Relaxed structures: P4/mbm RbAlF4(100) on Pmn21 Cu2CdSiS4(110)

2 cells of RbAlF4(100) on 1 of Cu2CdSiS4(110), with [001] along [001]; the film is strained by −0.1% and −2.2% in the plane and +0.9% along its normal. The learned potential PET-MAD placed the film on the substrate, for up to three pairs of terminations. DFT then relaxed up to 6 Å on each side of the interface, with the rest of the substrate held and the rest of the film rigid, and the same atoms of each slab alone.

The interface (16 Al, 10 Cd, 20 Cu, 64 F, 16 Rb, 40 S and 10 Si atoms), relaxed in r2SCAN+rVV10:
176
Lattice="6.2235 0 0 0 9.9296 0 0 0 60.48" pbc="T T F"
S 3.618 6.314 7.52
S 0.896 8.89 8.013
Cd 5.972 6.706 8.152
Cu 3 8.234 8.479
S 3.854 3.045 8.63
Si 3.15 4.959 9.113
S 0.994 4.838 9.231
Cu 5.929 3.002 9.32
S 4.173 9.624 9.745
Si 0.084 9.465 9.893
S 0.939 1.444 10.284
Cu 3.241 1.719 10.354
S 3.93 5.658 11.018
Cu 6.219 5.879 11.028
Cd 3.143 8.039 11.492
S 0.591 8.066 11.457
Cd 0.011 2.332 12.483
S 3.712 2.282 12.508
Cu 3.109 4.461 12.81
S 0.84 4.693 12.864
Cu 6.221 8.81 13.537
S 3.952 8.902 13.758
Si 3.154 0.931 14.072
S 1.022 0.811 14.214
S 4.133 5.447 14.602
Si 0.042 5.327 14.744
S 0.84 7.286 15.058
Cu 3.109 7.378 15.279
S 3.952 1.565 15.952
Cu 6.221 1.798 16.006
S 0.595 3.991 16.323
Cd 3.13 3.945 16.377
Cd 0.018 8.098 17.336
S 3.707 8.053 17.39
Cu 3.109 0.317 17.707
S 0.84 0.549 17.76
Cu 6.221 4.666 18.433
S 3.952 4.758 18.654
Si 3.154 6.716 18.969
S 1.022 6.597 19.11
S 4.133 1.303 19.499
Si 0.042 1.183 19.64
S 0.84 3.142 19.955
Cu 3.109 3.233 20.175
S 3.952 7.35 20.849
Cu 6.221 7.583 20.902
S 0.595 9.776 21.219
Cd 3.13 9.73 21.273
Cd 0.018 3.954 22.232
S 3.707 3.908 22.286
Cu 3.109 6.102 22.603
S 0.84 6.334 22.657
Cu 6.221 0.522 23.33
S 3.952 0.613 23.551
Si 3.154 2.572 23.865
S 1.022 2.452 24.007
S 4.133 7.088 24.395
Si 0.042 6.968 24.537
S 0.84 8.927 24.851
Cu 3.109 9.019 25.072
S 3.952 3.206 25.745
Cu 6.221 3.439 25.799
S 0.599 5.622 26.105
Cd 3.116 5.569 26.123
Cd 0.028 9.756 27.121
S 3.704 9.729 27.181
S 0.825 2.219 27.547
Cu 3.101 2.013 27.552
Cu 0.067 6.207 28.249
S 4.012 6.408 28.353
Si 3.193 8.342 28.743
S 1.053 8.177 28.883
Si 0.059 2.904 29.44
S 4.114 2.947 29.385
Cu 2.878 4.793 29.36
S 0.758 4.824 29.927
Cu 6.063 9.532 30.133
S 3.995 8.863 30.641
Cd 3.029 1.229 30.843
S 0.562 1.522 30.978
Rb 0.217 7.102 32.813
F 3.593 1.393 33.03
F 3.022 6.438 33.021
F 1.764 9.652 33.348
F 4.799 4.815 33.723
F 1.467 4.682 33.858
Rb 6.146 2.403 33.968
F 4.955 9.465 33.961
Al 3.132 5.091 34.085
Al 3.295 9.895 34.073
F 3.238 3.483 35.034
F 2.992 8.439 35.099
F 3.084 0.964 35.514
F 3.158 5.922 35.63
F 1.393 2.514 36.52
Rb 6.182 5.007 36.459
Rb 0.143 9.808 36.483
F 4.903 2.39 36.56
Al 3.148 2.505 36.572
Al 3.131 7.463 36.627
F 4.878 7.487 36.568
F 1.38 7.366 36.677
F 3.173 4.005 37.584
F 3.122 8.987 37.595
F 3.121 1.522 38.108
F 3.193 6.498 38.164
F 1.377 0.017 39.126
Al 3.137 0.008 39.141
Rb 0.025 2.489 39.141
F 1.377 4.981 39.126
Al 3.137 4.973 39.141
Rb 0.025 7.454 39.141
F 4.898 4.963 39.156
F 4.898 9.928 39.156
F 3.117 3.462 40.157
F 3.117 8.427 40.157
F 3.12 0.98 40.684
F 3.12 5.945 40.684
Rb 0.026 0.007 41.702
F 1.377 2.497 41.718
Al 3.137 2.49 41.701
F 4.898 2.483 41.684
Rb 0.026 4.972 41.702
F 4.898 7.448 41.684
F 1.377 7.462 41.718
Al 3.137 7.455 41.701
F 3.152 3.999 42.719
F 3.152 8.964 42.719
F 3.156 1.516 43.244
F 3.156 6.481 43.244
F 1.377 0.017 44.247
F 1.377 4.981 44.247
Al 3.137 0.008 44.262
Rb 0.025 2.489 44.262
Al 3.137 4.973 44.262
F 4.898 4.963 44.277
Rb 0.025 7.454 44.262
F 4.898 9.928 44.277
F 3.117 3.462 45.278
F 3.117 8.427 45.278
F 3.12 0.98 45.805
F 3.12 5.945 45.805
Rb 0.026 0.007 46.823
F 1.377 2.497 46.838
Al 3.137 2.49 46.822
F 4.898 2.483 46.804
Rb 0.026 4.972 46.823
F 4.898 7.448 46.804
F 1.377 7.462 46.838
Al 3.137 7.455 46.822
F 3.162 4.008 47.838
F 3.162 8.972 47.838
F 3.155 1.52 48.371
F 3.155 6.484 48.371
Al 3.132 0.017 49.382
F 1.372 4.944 49.385
Al 3.132 4.981 49.382
F 1.372 9.908 49.385
Rb 0.018 2.436 49.507
F 4.889 4.937 49.45
Rb 0.018 7.401 49.507
F 4.889 9.902 49.45
F 3.104 3.43 50.379
F 3.104 8.395 50.379
F 3.103 1.002 50.909
F 3.103 5.967 50.909
Al 3.132 2.556 51.911
Al 3.132 7.52 51.911
F 4.795 2.183 52.225
F 4.795 7.148 52.225
F 1.479 2.2 52.282
F 1.479 7.165 52.282
Rb 0.014 4.741 52.439
Rb 0.014 9.706 52.439
F 3.161 3.942 52.94
F 3.161 8.907 52.94

The strained slab of P4/mbm RbAlF4(100) alone (16 Al, 64 F and 16 Rb atoms), relaxed in r2SCAN+rVV10:
96
Lattice="6.2235 0 0 0 9.9296 0 0 0 33.6" pbc="T T F"
F 3.476 1.483 6.899
F 3.476 6.449 6.899
F 1.616 4.748 7.183
F 1.616 9.713 7.183
Rb 0.068 2.27 7.335
Rb 0.068 7.234 7.335
F 4.841 4.591 7.819
F 4.841 9.556 7.819
Al 3.171 0.085 7.862
Al 3.171 5.05 7.862
F 2.878 3.511 8.858
F 2.878 8.476 8.858
F 2.868 0.966 9.365
F 2.868 5.931 9.365
F 4.795 2.42 10.163
F 4.795 7.385 10.162
Rb 6.207 4.924 10.309
Rb 6.207 9.889 10.309
Al 3.054 2.508 10.362
Al 3.054 7.473 10.362
F 1.299 2.496 10.507
F 1.299 7.461 10.507
F 3.183 4.002 11.384
F 3.183 8.967 11.385
F 3.178 1.523 11.906
F 3.178 6.487 11.906
F 1.382 0.023 12.918
Al 3.143 0.014 12.933
F 4.903 0.004 12.947
Rb 0.03 2.495 12.933
F 1.382 4.987 12.918
Al 3.143 4.979 12.933
F 4.903 4.969 12.947
Rb 0.03 7.46 12.933
F 3.122 3.468 13.948
F 3.122 8.433 13.948
F 3.126 0.986 14.476
F 3.126 5.951 14.476
Rb 0.032 0.013 15.493
F 1.382 2.503 15.509
Al 3.143 2.497 15.493
F 4.903 2.489 15.475
Rb 0.032 4.978 15.493
F 1.382 7.468 15.509
Al 3.143 7.461 15.493
F 4.903 7.454 15.475
F 3.157 4.005 16.51
F 3.157 8.97 16.51
F 3.161 1.522 17.035
F 3.161 6.487 17.035
F 1.382 0.023 18.038
F 1.382 4.987 18.038
Al 3.143 0.014 18.054
F 4.903 0.004 18.068
Rb 0.03 2.495 18.053
Al 3.143 4.979 18.054
F 4.903 4.969 18.068
Rb 0.03 7.46 18.053
F 3.122 3.468 19.069
F 3.122 8.433 19.069
F 3.126 0.986 19.597
F 3.126 5.951 19.597
Rb 0.032 0.013 20.614
F 1.382 2.503 20.63
Al 3.143 2.497 20.613
F 4.903 2.489 20.596
Rb 0.032 4.978 20.614
F 1.382 7.468 20.63
Al 3.143 7.461 20.613
F 4.903 7.454 20.596
F 3.167 4.014 21.63
F 3.167 8.978 21.63
F 3.16 1.526 22.163
F 3.16 6.49 22.163
Al 3.137 0.023 23.173
F 1.377 4.95 23.176
F 4.895 4.943 23.242
Al 3.137 4.987 23.173
F 1.377 9.914 23.176
F 4.895 9.908 23.242
Rb 0.023 2.442 23.299
Rb 0.023 7.407 23.299
F 3.109 3.437 24.17
F 3.109 8.401 24.17
F 3.108 1.008 24.701
F 3.108 5.973 24.701
Al 3.138 2.562 25.702
Al 3.138 7.526 25.702
F 4.8 2.189 26.016
F 4.8 7.154 26.016
F 1.484 2.206 26.074
F 1.484 7.17 26.074
Rb 0.02 4.747 26.23
Rb 0.02 9.712 26.23
F 3.166 3.948 26.732
F 3.166 8.913 26.732

The interface (16 Al, 10 Cd, 20 Cu, 64 F, 16 Rb, 40 S and 10 Si atoms), relaxed in r2SCAN+rVV10:
176
Lattice="6.2235 0 0 0 9.9296 0 0 0 60.48" pbc="T T F"
S 3.618 6.314 7.192
S 0.896 8.89 7.686
Cd 5.972 6.706 7.825
Cu 3 8.234 8.152
S 3.854 3.045 8.303
Si 3.15 4.959 8.785
S 0.994 4.838 8.903
Cu 5.929 3.002 8.992
S 4.173 9.624 9.418
Si 0.084 9.465 9.565
S 0.939 1.444 9.956
Cu 3.241 1.719 10.026
S 3.93 5.658 10.69
Cu 6.219 5.879 10.7
S 0.591 8.066 11.129
Cd 3.143 8.039 11.164
Cd 0.011 2.332 12.155
S 3.712 2.282 12.18
Cu 3.109 4.461 12.482
S 0.84 4.693 12.536
Cu 6.221 8.81 13.209
S 3.952 8.902 13.43
Si 3.154 0.931 13.745
S 1.022 0.811 13.886
S 4.133 5.447 14.275
Si 0.042 5.327 14.416
S 0.84 7.286 14.731
Cu 3.109 7.378 14.951
S 3.952 1.565 15.624
Cu 6.221 1.798 15.678
Cd 3.13 3.945 16.049
S 0.595 3.991 15.995
Cd 0.018 8.098 17.008
S 3.707 8.053 17.062
Cu 3.109 0.317 17.379
S 0.84 0.549 17.433
Cu 6.221 4.666 18.106
S 3.952 4.758 18.326
Si 3.154 6.716 18.641
S 1.022 6.597 18.782
S 4.133 1.303 19.171
Si 0.042 1.183 19.313
S 0.84 3.142 19.627
Cu 3.109 3.233 19.848
S 3.952 7.35 20.521
Cu 6.221 7.583 20.575
Cd 3.13 9.73 20.946
S 0.595 9.776 20.892
Cd 0.018 3.954 21.904
S 3.707 3.908 21.959
Cu 3.109 6.102 22.275
S 0.84 6.334 22.329
Cu 6.221 0.522 23.002
S 3.952 0.613 23.223
Si 3.154 2.572 23.538
S 1.022 2.452 23.679
S 4.133 7.088 24.068
Si 0.042 6.968 24.209
S 0.84 8.927 24.524
Cu 3.109 9.019 24.744
S 3.952 3.206 25.418
Cu 6.221 3.439 25.471
S 0.599 5.624 25.778
Cd 3.118 5.572 25.8
Cd 0.026 9.736 26.797
S 3.706 9.726 26.852
Cu 3.105 1.998 27.213
S 0.833 2.197 27.219
Cu 0.061 6.259 27.905
S 4.013 6.43 28.021
Si 3.19 8.357 28.43
S 1.048 8.207 28.584
S 4.134 2.969 29.018
Cu 2.902 4.813 29.034
Si 0.069 2.892 29.105
S 0.77 4.825 29.536
Cu 6.066 9.56 29.864
S 3.985 8.88 30.326
Cd 3.021 1.245 30.424
S 0.565 1.571 30.713
F 3.788 1.464 32.522
F 3.234 6.057 32.573
Rb 0.469 5.158 32.865
F 5.028 7.657 33.496
F 1.985 2.83 33.648
Rb 0.217 0.088 33.686
F 1.827 7.731 33.821
F 5.207 2.938 33.92
Al 3.443 7.134 33.903
Al 3.59 2.374 34.021
F 3.557 0.853 34.913
F 3.628 5.78 35.008
F 3.617 8.249 35.435
F 3.437 3.263 35.596
Rb 0.502 2.448 36.401
Rb 0.303 7.287 36.361
F 1.767 9.762 36.36
F 1.755 4.91 36.471
Al 3.517 9.753 36.479
F 5.275 9.84 36.467
Al 3.504 4.811 36.56
F 5.253 4.763 36.595
F 3.464 1.347 37.498
F 3.514 6.346 37.512
F 3.485 8.808 38.021
F 3.429 3.86 38.091
F 5.256 2.337 39.039
F 5.256 7.302 39.039
F 1.735 2.319 39.068
Al 3.496 2.329 39.054
Rb 0.385 4.81 39.054
F 1.735 7.284 39.068
Al 3.496 7.293 39.054
Rb 0.385 9.775 39.054
F 3.516 0.818 40.07
F 3.516 5.782 40.07
F 3.513 3.301 40.597
F 3.513 8.265 40.597
Rb 0.383 2.328 41.615
F 1.735 4.803 41.596
Al 3.496 4.811 41.614
F 5.256 4.817 41.63
Rb 0.383 7.292 41.615
F 1.735 9.768 41.596
Al 3.496 9.776 41.614
F 5.256 9.782 41.63
F 3.481 1.355 42.631
F 3.481 6.319 42.631
F 3.478 3.837 43.156
F 3.478 8.802 43.156
F 1.735 2.319 44.189
Al 3.496 2.329 44.175
F 5.256 2.337 44.159
Rb 0.385 4.81 44.175
F 1.735 7.284 44.189
Al 3.496 7.293 44.175
F 5.256 7.302 44.159
Rb 0.385 9.775 44.175
F 3.516 0.818 45.19
F 3.516 5.782 45.19
F 3.513 3.301 45.718
F 3.513 8.265 45.718
Rb 0.383 2.328 46.735
F 1.735 4.803 46.717
Al 3.496 4.811 46.734
Rb 0.383 7.292 46.735
F 1.735 9.768 46.717
Al 3.496 9.776 46.734
F 5.256 4.817 46.751
F 5.256 9.782 46.751
F 3.468 1.361 47.75
F 3.468 6.326 47.75
F 3.482 3.836 48.282
F 3.482 8.801 48.282
Al 3.502 2.315 49.288
F 5.258 2.344 49.302
Al 3.502 7.28 49.288
F 5.258 7.309 49.302
F 1.747 2.358 49.374
Rb 0.397 4.871 49.413
F 1.747 7.322 49.374
Rb 0.397 9.836 49.413
F 3.515 0.79 50.304
F 3.515 5.754 50.304
F 3.543 3.323 50.834
F 3.543 8.287 50.834
Al 3.518 4.748 51.876
Al 3.518 9.712 51.876
F 1.89 0.323 52.098
F 5.136 0.346 52.108
F 1.89 5.288 52.098
F 5.136 5.311 52.108
Rb 0.406 2.7 52.451
Rb 0.406 7.664 52.451
F 3.518 3.747 53.279
F 3.518 8.712 53.279

The strained slab of P4/mbm RbAlF4(100) alone (16 Al, 64 F and 16 Rb atoms), relaxed in r2SCAN+rVV10:
96
Lattice="6.2235 0 0 0 9.9296 0 0 0 34.56" pbc="T T F"
F 4.021 1.226 6.949
F 3.199 6.185 6.946
Rb 0.356 0.171 7.723
Rb 0.62 5.128 7.68
F 2.147 2.793 7.784
F 5.024 7.778 7.834
Al 3.693 2.251 8.294
F 5.328 2.827 8.324
Al 3.473 7.213 8.301
F 1.83 7.762 8.294
F 3.376 0.849 9.322
F 3.792 5.817 9.337
F 3.46 3.282 9.834
F 3.653 8.25 9.844
F 1.798 4.957 10.659
Rb 0.245 7.342 10.74
Rb 0.606 2.387 10.759
F 1.753 9.682 10.841
F 5.257 9.918 10.79
Al 3.543 4.795 10.854
Al 3.506 9.761 10.858
F 5.29 4.706 10.957
F 3.444 1.353 11.866
F 3.527 6.314 11.866
F 3.389 3.839 12.388
F 3.546 8.807 12.398
F 1.739 2.317 13.422
Al 3.499 2.327 13.408
F 5.26 2.336 13.392
Rb 0.388 4.809 13.408
F 1.739 7.282 13.422
Al 3.499 7.292 13.408
F 5.26 7.3 13.392
Rb 0.388 9.773 13.408
F 3.52 0.816 14.423
F 3.52 5.781 14.423
F 3.516 3.299 14.951
F 3.516 8.264 14.951
F 1.739 4.802 15.95
F 1.739 9.767 15.95
Rb 0.387 2.326 15.968
Al 3.499 4.81 15.967
F 5.26 4.816 15.984
Rb 0.387 7.291 15.968
Al 3.499 9.774 15.967
F 5.26 9.781 15.984
F 3.485 1.353 16.985
F 3.485 6.318 16.985
F 3.481 3.836 17.51
F 3.481 8.8 17.51
F 1.739 2.317 18.543
Al 3.499 2.327 18.528
F 5.26 2.336 18.513
Rb 0.388 4.809 18.528
F 1.739 7.282 18.543
Al 3.499 7.292 18.528
F 5.26 7.3 18.513
Rb 0.388 9.773 18.528
F 3.52 0.816 19.544
F 3.52 5.781 19.544
F 3.516 3.299 20.072
F 3.516 8.264 20.072
Rb 0.387 2.326 21.089
F 1.739 4.802 21.071
Al 3.499 4.81 21.088
F 5.26 4.816 21.105
Rb 0.387 7.291 21.089
F 1.739 9.767 21.071
Al 3.499 9.774 21.088
F 5.26 9.781 21.105
F 3.471 1.359 22.103
F 3.471 6.324 22.103
F 3.485 3.835 22.636
F 3.485 8.8 22.636
Al 3.505 2.314 23.642
Al 3.505 7.278 23.642
F 5.262 2.343 23.656
F 1.75 2.356 23.728
F 1.75 7.321 23.728
F 5.262 7.307 23.656
Rb 0.401 4.869 23.767
Rb 0.401 9.834 23.767
F 3.519 0.788 24.658
F 3.519 5.753 24.658
F 3.546 3.321 25.188
F 3.546 8.286 25.188
Al 3.521 4.746 26.23
Al 3.521 9.711 26.23
F 1.893 0.321 26.451
F 5.139 0.344 26.462
F 1.893 5.286 26.451
F 5.139 5.309 26.462
Rb 0.409 2.698 26.805
Rb 0.409 7.663 26.805
F 3.521 3.745 27.633
F 3.521 8.71 27.633
